Relaxed structures from a DFT study of one Li atom on free-standing monolayer h-BN with a divacancy

They can include metastable forms and reference structures, such as a clean host or a free molecule. Learned potentials proposed many of the starting structures, and made any amorphous part.

A slab (35 B, 1 Li and 35 N atoms, net moment 1 μB), relaxed in r2SCAN+rVV10:
71
Lattice="14.9964 0 0 -7.4982 12.9873 0 0 0 14" pbc="T T F"
N -4.359 8.298 6.346
B -3.097 8.997 6.341
N -3.084 10.438 6.336
N -0.6 10.449 6.349
B -1.843 11.169 6.34
N -1.869 12.612 6.345
B 4.378 0.339 6.365
B 6.873 0.356 6.36
B 9.363 0.369 6.424
N 4.352 1.775 6.383
N 6.855 1.801 6.369
N 9.348 1.813 6.419
B 3.076 2.449 6.418
B 5.603 2.516 6.378
B 8.104 2.531 6.387
N 3.102 3.913 6.422
N 5.608 3.961 6.391
N 8.104 3.978 6.383
N 10.601 3.984 6.42
B 1.862 4.654 6.426
B 4.354 4.669 6.407
B 6.858 4.698 6.386
B 9.357 4.702 6.388
B 11.859 4.693 6.427
N -3.124 6.135 6.378
N -0.614 6.114 6.401
N 1.883 6.109 6.411
N 4.379 6.129 6.413
N 6.871 6.148 6.391
N 9.365 6.149 6.371
B -1.862 6.837 6.375
B 0.637 6.836 6.395
B 3.131 6.849 6.411
B 5.631 6.88 6.408
B 8.12 6.875 6.379
B 10.625 6.856 6.361
N -1.852 8.28 6.351
N 0.646 8.284 6.379
N 3.148 8.301 6.41
N 5.659 8.343 6.423
N 8.136 8.329 6.385
B -0.601 9.004 6.358
B 1.896 9.017 6.394
B 4.398 9.046 6.425
B 9.393 9.025 6.366
B 6.915 9.097 6.419
N -5.581 10.47 6.383
N 1.896 10.461 6.398
B -4.315 11.149 6.363
B 0.645 11.18 6.373
B 3.143 11.198 6.447
N -4.361 12.584 6.382
N 0.622 12.624 6.375
B 1.832 0.182 6.451
N 1.811 1.66 6.464
N 11.831 1.827 6.535
B 0.574 2.454 6.53
B 10.597 2.539 6.454
N 0.617 3.924 6.454
N -1.894 3.976 6.488
B -0.629 4.665 6.451
N 4.407 10.489 6.45
N 6.965 10.587 6.463
B 5.659 11.262 6.525
B 8.256 11.308 6.45
N 3.107 12.638 6.483
B 11.856 0.386 6.583
B 13.092 2.525 6.588
N 5.555 12.649 6.747
N -0.68 1.851 6.758
Li 14.624 0.211 7.664

A slab (35 B and 35 N atoms), relaxed in r2SCAN+rVV10:
70
Lattice="14.9964 0 0 -7.4982 12.9873 0 0 0 14" pbc="T T F"
B 1.805 0.135 6.966
B 4.371 0.333 6.959
B 6.866 0.357 6.961
B 9.351 0.377 6.971
B 11.829 0.424 6.994
N 1.806 1.631 6.967
N 4.345 1.771 6.96
N 6.844 1.803 6.965
N 9.33 1.821 6.972
N 11.798 1.846 6.982
N -0.712 1.881 7.049
B 0.594 2.415 6.991
B 3.065 2.432 6.962
B 5.591 2.517 6.963
B 8.085 2.539 6.969
B 13.045 2.53 7.002
B 10.563 2.559 6.976
N 0.605 3.902 6.978
N 3.092 3.904 6.963
N -1.903 3.977 6.987
N 5.598 3.963 6.963
N 8.092 3.986 6.969
N 10.585 3.996 6.976
B 1.856 4.641 6.966
B -0.631 4.657 6.977
B 4.344 4.668 6.962
B 6.846 4.705 6.966
B 9.341 4.715 6.972
B 11.847 4.699 6.977
N -3.128 6.137 6.968
N -0.614 6.107 6.962
N 1.88 6.102 6.958
N 4.375 6.132 6.961
N 6.864 6.156 6.966
N 9.358 6.158 6.969
B -1.861 6.835 6.962
B 0.637 6.832 6.956
B 3.13 6.851 6.958
B 5.627 6.89 6.963
B 8.114 6.886 6.967
B 10.621 6.862 6.967
N -4.358 8.3 6.963
N -1.847 8.277 6.955
N 0.651 8.282 6.951
N 3.153 8.308 6.957
N 8.136 8.338 6.965
N 5.663 8.356 6.964
B -3.093 8.995 6.958
B -0.597 9.002 6.952
B 1.899 9.019 6.954
B 9.395 9.034 6.963
B 4.407 9.058 6.964
B 6.924 9.115 6.965
N -3.075 10.433 6.956
N -0.594 10.448 6.952
N -5.574 10.474 6.962
N 1.902 10.465 6.957
N 4.421 10.511 6.973
N 6.988 10.607 6.969
B -4.308 11.145 6.959
B -1.839 11.167 6.955
B 0.648 11.181 6.957
B 3.149 11.205 6.971
B 5.703 11.264 6.987
B 8.283 11.355 6.967
N -4.36 12.577 6.96
N -1.87 12.61 6.958
N 0.619 12.626 6.962
N 3.102 12.646 6.979
N 5.512 12.662 7.03
